Relaxed crystal structures

YFe4P2 (P42/mnm), relaxed in r2SCAN:
{"group": "P4_2/mnm", "cell": {"a": 7.343, "c": 3.604}, "sites": [["Y", "2a", 0, 0, 0], ["Fe", "8i", 0.1583, 0.5838, 0], ["P", "4f", 0.2852, 0.2852, 0]]}
